Relaxed structures from a DFT study of interstitial H next to interstitial H in ZnS (F-43m)

They can include metastable forms and reference structures, such as a clean host or a free molecule. Learned potentials proposed many of the starting structures, and made any amorphous part.

A periodic cell (H2S256Zn256), relaxed in r2SCAN:
514
Lattice="0 21.5606 0 -21.5606 0 0 0 0 21.5606" pbc="T T T"
Zn -16.17 0 -0.002
Zn -13.477 2.696 -0.002
Zn -16.17 5.392 -0.002
Zn -10.784 5.392 -0.002
Zn 0 5.39 -0.001
Zn -18.865 8.087 -0.001
Zn -13.477 8.087 -0.001
Zn -8.087 8.088 -0.002
Zn -16.171 10.781 -0.001
Zn -10.781 10.782 -0.001
Zn -5.391 10.781 0
Zn 0 10.781 -0.001
Zn -18.866 13.475 -0.001
Zn -13.476 13.475 -0.001
Zn -8.086 13.475 -0.001
Zn -2.696 13.475 0
Zn -16.17 16.169 -0.001
Zn -10.782 16.17 -0.001
Zn 0 16.168 -0.002
Zn -18.863 18.864 -0.002
Zn -13.477 18.864 -0.002
Zn -8.086 18.867 -0.001
S -20.205 1.347 1.34
S -14.823 1.348 1.347
S -9.442 1.349 1.34
S -4.043 1.348 1.304
S -17.516 4.044 1.346
S -12.131 4.045 1.346
S -1.346 4.04 1.345
S -6.759 4.061 1.326
S -20.212 6.739 1.346
S -14.823 6.74 1.346
S -9.439 6.743 1.344
S -4.043 6.741 1.343
S -17.518 9.434 1.347
S -12.13 9.435 1.346
S -6.739 9.433 1.347
S -1.348 9.434 1.347
S -20.214 12.129 1.347
S -14.823 12.128 1.346
S -9.433 12.128 1.347
S -4.043 12.128 1.347
S -17.517 14.821 1.346
S -12.129 14.822 1.347
S -6.739 14.823 1.347
S -1.348 14.823 1.347
S -20.208 17.513 1.344
S -14.824 17.517 1.346
S -9.435 17.518 1.346
S -4.044 17.516 1.343
S -17.516 20.212 1.346
S -12.131 20.212 1.346
S -6.741 20.216 1.345
S -1.327 20.195 1.326
Zn -18.863 -0.001 2.693
Zn -13.476 0 2.695
Zn -21.544 2.699 2.691
Zn -16.171 2.696 2.695
Zn -10.784 2.697 2.693
Zn -5.43 2.712 2.655
Zn -18.861 5.396 2.693
Zn -13.477 5.392 2.695
Zn -8.096 5.399 2.697
Zn -2.69 5.397 2.689
Zn -21.558 8.088 2.694
Zn -16.17 8.088 2.694
Zn -10.784 8.089 2.695
Zn -5.391 8.085 2.694
Zn -18.865 10.782 2.694
Zn -13.476 10.782 2.694
Zn -8.086 10.781 2.695
Zn -2.696 10.78 2.695
Zn -16.171 13.475 2.695
Zn -10.782 13.475 2.694
Zn -5.391 13.476 2.695
Zn -0.001 13.476 2.695
Zn -18.863 16.167 2.695
Zn -13.477 16.168 2.694
Zn -8.089 16.169 2.694
Zn -2.695 16.172 2.694
Zn -21.551 18.857 2.697
Zn -16.17 18.865 2.694
Zn -10.786 18.861 2.693
Zn -5.397 18.86 2.689
Zn -2.655 21.545 2.655
Zn -8.103 21.557 2.691
H -4.043 0.976 4.04
S -17.518 1.348 4.042
S -12.129 1.348 4.042
S -6.781 1.348 4.042
S -1.305 1.348 4.042
H -4.043 1.716 4.045
S -20.205 4.05 4.043
S -14.823 4.044 4.042
S -9.442 4.05 4.042
S -4.043 4.07 4.043
S -17.515 6.741 4.043
S -12.132 6.741 4.042
S -6.743 6.741 4.043
S -1.344 6.741 4.042
S -20.212 9.435 4.042
S -14.823 9.435 4.042
S -9.435 9.435 4.042
S -4.043 9.432 4.042
S -17.518 12.128 4.042
S -12.129 12.128 4.042
S -6.738 12.128 4.042
S -1.349 12.128 4.042
S -20.212 14.822 4.042
S -14.823 14.821 4.042
S -9.435 14.822 4.042
S -4.043 14.825 4.042
S -17.515 17.515 4.042
S -12.132 17.515 4.043
S -6.743 17.516 4.042
S -1.344 17.516 4.043
S -20.205 20.207 4.042
S -14.824 20.213 4.042
S -9.442 20.207 4.043
S -4.043 20.186 4.042
Zn -16.171 0 5.39
Zn -10.784 -0.001 5.392
Zn -18.863 2.697 5.391
Zn -13.476 2.696 5.39
Zn -8.103 2.699 5.394
Zn -2.655 2.711 5.43
Zn -21.551 5.399 5.387
Zn -16.17 5.392 5.39
Zn -10.787 5.395 5.392
Zn -5.397 5.397 5.396
Zn -18.863 8.089 5.39
Zn -13.477 8.088 5.391
Zn -8.089 8.088 5.391
Zn -2.695 8.085 5.39
Zn -16.171 10.782 5.39
Zn -10.782 10.782 5.39
Zn -5.391 10.78 5.39
Zn -0.001 10.781 5.39
Zn -18.865 13.475 5.39
Zn -13.476 13.474 5.39
Zn -8.086 13.476 5.39
Zn -2.696 13.476 5.39
Zn -21.558 16.169 5.391
Zn -16.17 16.168 5.391
Zn -10.784 16.168 5.39
Zn -5.391 16.172 5.39
Zn -18.861 18.861 5.392
Zn -13.477 18.865 5.39
Zn -8.096 18.857 5.387
Zn -2.69 18.859 5.396
Zn -5.431 21.546 5.43
Zn -21.544 21.557 5.394
S -20.205 1.349 6.745
S -14.823 1.348 6.738
S -9.442 1.347 6.745
S -17.516 4.045 6.739
S -12.131 4.044 6.739
S -6.741 4.04 6.74
S -20.208 6.743 6.74
S -14.823 6.74 6.738
S -9.435 6.739 6.739
S -4.044 6.741 6.742
S -17.517 9.435 6.738
S -12.129 9.434 6.738
S -6.739 9.434 6.738
S -1.348 9.433 6.738
S -20.214 12.128 6.738
S -14.823 12.128 6.738
S -9.433 12.128 6.738
S -4.043 12.128 6.737
S -17.518 14.822 6.738
S -12.13 14.821 6.738
S -6.739 14.823 6.738
S -1.348 14.823 6.738
S -20.212 17.518 6.739
S -14.824 17.517 6.738
S -9.439 17.513 6.74
S -4.043 17.516 6.742
S -17.516 20.212 6.739
S -12.131 20.212 6.739
S -1.346 20.216 6.74
S -4.043 1.348 6.781
S -1.327 4.061 6.758
S -6.759 20.196 6.758
Zn -18.861 -0.001 8.09
Zn -13.477 0 8.086
Zn -8.098 0.003 8.097
Zn -21.549 2.693 8.097
Zn -16.17 2.696 8.086
Zn -10.786 2.697 8.09
Zn -5.395 2.699 8.103
Zn -18.863 5.392 8.087
Zn -13.477 5.392 8.086
Zn -8.086 5.39 8.085
Zn -2.698 5.399 8.095
Zn -16.17 8.087 8.086
Zn -10.782 8.087 8.086
Zn -5.392 8.088 8.088
Zn 0.001 8.088 8.086
Zn -18.866 10.782 8.085
Zn -13.476 10.781 8.086
Zn -8.086 10.781 8.085
Zn -2.696 10.781 8.085
Zn -16.171 13.475 8.086
Zn -10.781 13.475 8.085
Zn -5.391 13.476 8.085
Zn 0 13.475 8.085
Zn -18.866 16.17 8.086
Zn -13.477 16.169 8.086
Zn -8.087 16.168 8.086
Zn -2.695 16.169 8.088
Zn -16.17 18.864 8.086
Zn -10.784 18.864 8.087
Zn -5.388 18.857 8.096
Zn 0 18.867 8.085
Zn -2.692 21.557 8.103
S -17.515 1.348 9.436
S -12.132 1.348 9.436
S -6.746 1.347 9.441
S -1.341 1.349 9.441
S -20.207 4.046 9.439
S -14.823 4.044 9.434
S -9.436 4.044 9.435
S -4.043 4.05 9.441
S -17.517 6.74 9.434
S -12.129 6.739 9.433
S -6.74 6.739 9.434
S -1.345 6.743 9.438
S -20.213 9.435 9.434
S -14.823 9.434 9.433
S -9.434 9.434 9.433
S -4.043 9.435 9.434
S -17.518 12.128 9.433
S -12.129 12.128 9.433
S -6.738 12.128 9.433
S -1.348 12.128 9.433
S -20.213 14.822 9.433
S -14.824 14.822 9.433
S -9.434 14.822 9.434
S -4.043 14.822 9.434
S -17.518 17.517 9.433
S -12.13 17.516 9.434
S -6.741 17.513 9.438
S -1.347 17.518 9.434
S -20.212 20.212 9.435
S -14.823 20.212 9.434
S -9.44 20.21 9.439
S -4.044 20.207 9.441
Zn -21.556 -0.001 10.786
Zn -16.169 -0.001 10.782
Zn -10.785 0.001 10.785
Zn -5.392 -0.001 10.783
Zn -18.862 2.695 10.784
Zn -13.478 2.697 10.782
Zn -8.091 2.697 10.786
Zn -2.694 2.697 10.783
Zn -16.17 5.392 10.781
Zn -10.782 5.392 10.781
Zn -5.393 5.396 10.786
Zn 0.001 5.392 10.783
Zn -18.865 8.087 10.781
Zn -13.476 8.087 10.781
Zn -8.087 8.087 10.781
Zn -2.696 8.089 10.783
Zn -16.171 10.781 10.78
Zn -10.781 10.781 10.78
Zn -5.391 10.782 10.781
Zn 0 10.782 10.78
Zn -18.866 13.475 10.78
Zn -13.476 13.475 10.78
Zn -8.086 13.475 10.78
Zn -2.695 13.475 10.781
Zn -16.171 16.17 10.781
Zn -10.782 16.169 10.781
Zn -5.391 16.167 10.783
Zn 0 16.17 10.781
Zn -18.865 18.864 10.781
Zn -13.477 18.864 10.781
Zn -8.087 18.864 10.783
Zn -2.694 18.861 10.785
S -20.21 1.348 12.131
S -14.823 1.348 12.129
S -9.437 1.348 12.131
S -4.043 1.348 12.128
S -17.516 4.045 12.13
S -12.129 4.044 12.129
S -6.74 4.044 12.13
S -1.347 4.045 12.13
S -20.212 6.74 12.129
S -14.823 6.74 12.128
S -9.434 6.739 12.128
S -4.043 6.741 12.131
S -17.518 9.434 12.128
S -12.129 9.434 12.128
S -6.739 9.434 12.128
S -1.347 9.435 12.129
S -20.213 12.129 12.128
S -14.824 12.128 12.128
S -9.434 12.128 12.128
S -4.043 12.128 12.128
S -17.518 14.823 12.128
S -12.129 14.822 12.128
S -6.739 14.821 12.129
S -1.348 14.823 12.128
S -20.213 17.517 12.128
S -14.824 17.517 12.128
S -9.435 17.516 12.129
S -4.044 17.515 12.131
S -17.518 20.212 12.128
S -12.131 20.212 12.13
S -6.74 20.212 12.13
S -1.347 20.212 12.13
Zn -18.864 -0.001 13.477
Zn -13.477 0 13.476
Zn -8.087 0 13.476
Zn -2.695 0 13.475
Zn -16.17 2.696 13.476
Zn -10.783 2.697 13.477
Zn -5.391 2.696 13.475
Zn 0.001 2.696 13.476
Zn -18.865 5.392 13.476
Zn -13.476 5.392 13.475
Zn -8.087 5.392 13.476
Zn -2.696 5.392 13.476
Zn -16.171 8.087 13.475
Zn -10.782 8.087 13.475
Zn -5.392 8.088 13.477
Zn 0 8.087 13.476
Zn -18.866 10.781 13.475
Zn -13.476 10.781 13.475
Zn -8.086 10.781 13.475
Zn -2.696 10.782 13.475
Zn -16.171 13.475 13.475
Zn -10.781 13.475 13.475
Zn -5.391 13.475 13.476
Zn 0 13.476 13.475
Zn -18.866 16.17 13.475
Zn -13.476 16.17 13.475
Zn -8.087 16.169 13.476
Zn -2.695 16.168 13.477
Zn -16.171 18.864 13.475
Zn -10.782 18.864 13.476
Zn -5.391 18.865 13.476
Zn 0.001 18.864 13.476
S -17.517 1.348 14.823
S -12.13 1.348 14.823
S -6.739 1.348 14.823
S -1.348 1.348 14.823
S -20.212 4.044 14.822
S -14.823 4.045 14.823
S -9.435 4.044 14.823
S -4.043 4.044 14.823
S -17.518 6.74 14.823
S -12.129 6.74 14.822
S -6.739 6.74 14.823
S -1.348 6.74 14.823
S -20.213 9.434 14.823
S -14.824 9.434 14.823
S -9.434 9.434 14.822
S -4.043 9.435 14.823
S -17.518 12.128 14.823
S -12.129 12.128 14.823
S -6.739 12.128 14.823
S -1.347 12.128 14.823
S -20.213 14.822 14.822
S -14.823 14.822 14.823
S -9.434 14.822 14.823
S -4.043 14.821 14.823
S -17.518 17.517 14.822
S -12.129 17.517 14.823
S -6.739 17.517 14.823
S -1.347 17.517 14.823
S -20.212 20.212 14.823
S -14.823 20.212 14.823
S -9.435 20.212 14.823
S -4.043 20.213 14.823
Zn -16.17 0 16.169
Zn -10.783 -0.001 16.168
Zn -5.391 0 16.17
Zn 0.001 0 16.169
Zn -18.864 2.697 16.168
Zn -13.477 2.696 16.169
Zn -8.087 2.696 16.169
Zn -2.695 2.696 16.17
Zn -16.171 5.392 16.17
Zn -10.782 5.392 16.169
Zn -5.391 5.392 16.169
Zn 0.001 5.392 16.169
Zn -18.866 8.087 16.17
Zn -13.476 8.087 16.17
Zn -8.087 8.087 16.169
Zn -2.695 8.088 16.169
Zn -16.171 10.781 16.17
Zn -10.781 10.781 16.17
Zn -5.391 10.782 16.17
Zn 0 10.781 16.17
Zn -18.866 13.475 16.17
Zn -13.476 13.475 16.17
Zn -8.086 13.475 16.17
Zn -2.696 13.475 16.17
Zn -16.171 16.17 16.17
Zn -10.782 16.17 16.17
Zn -5.392 16.168 16.169
Zn 0 16.169 16.169
Zn -18.865 18.865 16.169
Zn -13.476 18.864 16.17
Zn -8.087 18.864 16.169
Zn -2.695 18.865 16.169
S -20.21 1.348 17.514
S -14.823 1.348 17.516
S -9.437 1.348 17.514
S -4.043 1.348 17.517
S -17.518 4.044 17.517
S -12.131 4.045 17.515
S -6.74 4.045 17.515
S -1.347 4.044 17.515
S -20.213 6.739 17.517
S -14.824 6.74 17.517
S -9.435 6.74 17.516
S -4.044 6.741 17.514
S -17.518 9.434 17.517
S -12.129 9.434 17.517
S -6.739 9.435 17.516
S -1.348 9.434 17.517
S -20.213 12.128 17.517
S -14.823 12.128 17.517
S -9.434 12.128 17.517
S -4.043 12.128 17.517
S -17.518 14.822 17.517
S -12.129 14.823 17.517
S -6.739 14.822 17.517
S -1.347 14.821 17.516
S -20.212 17.516 17.516
S -14.823 17.517 17.517
S -9.434 17.517 17.517
S -4.043 17.515 17.514
S -17.516 20.212 17.515
S -12.129 20.212 17.517
S -6.74 20.212 17.515
S -1.347 20.212 17.515
Zn -18.862 0 18.861
Zn -13.478 -0.001 18.863
Zn -8.091 -0.001 18.86
Zn -2.694 -0.001 18.862
Zn -21.556 2.697 18.86
Zn -16.169 2.696 18.863
Zn -10.785 2.696 18.861
Zn -5.392 2.697 18.862
Zn -18.865 5.392 18.864
Zn -13.477 5.392 18.864
Zn -8.088 5.392 18.862
Zn -2.694 5.396 18.86
Zn -16.171 8.087 18.864
Zn -10.782 8.087 18.864
Zn -5.391 8.089 18.862
Zn 0 8.087 18.865
Zn -18.866 10.781 18.865
Zn -13.476 10.781 18.865
Zn -8.086 10.782 18.865
Zn -2.695 10.782 18.864
Zn -16.171 13.475 18.865
Zn -10.781 13.475 18.865
Zn -5.391 13.475 18.864
Zn 0 13.475 18.865
Zn -18.865 16.17 18.864
Zn -13.476 16.17 18.865
Zn -8.087 16.17 18.865
Zn -2.696 16.168 18.862
Zn -16.17 18.864 18.864
Zn -10.782 18.864 18.864
Zn -5.393 18.861 18.86
Zn 0.001 18.864 18.862
S -17.515 1.348 20.209
S -12.132 1.348 20.209
S -6.745 1.349 20.204
S -1.341 1.347 20.204
S -20.212 4.044 20.211
S -14.823 4.044 20.211
S -9.44 4.046 20.206
S -4.044 4.05 20.204
S -17.518 6.739 20.212
S -12.13 6.74 20.211
S -6.741 6.743 20.207
S -1.347 6.739 20.211
S -20.213 9.434 20.212
S -14.824 9.434 20.212
S -9.435 9.435 20.212
S -4.043 9.435 20.211
S -17.518 12.128 20.212
S -12.129 12.129 20.212
S -6.739 12.128 20.212
S -1.348 12.128 20.213
S -20.213 14.822 20.212
S -14.823 14.822 20.212
S -9.434 14.822 20.212
S -4.043 14.822 20.211
S -17.517 17.516 20.211
S -12.129 17.517 20.212
S -6.74 17.518 20.211
S -1.345 17.513 20.207
S -20.207 20.21 20.206
S -14.823 20.212 20.211
S -9.435 20.212 20.211
S -4.043 20.207 20.204
Zn -21.549 0.003 21.548
Zn -8.098 2.693 21.548
Zn -2.692 2.699 21.543
Zn -5.388 5.399 21.55
Zn -2.698 18.857 21.55
Zn -5.394 21.557 21.543
Zn -10.786 -0.001 21.555
Zn -18.861 2.697 21.555
Zn -2.695 8.088 21.557
Zn -5.392 16.169 21.557
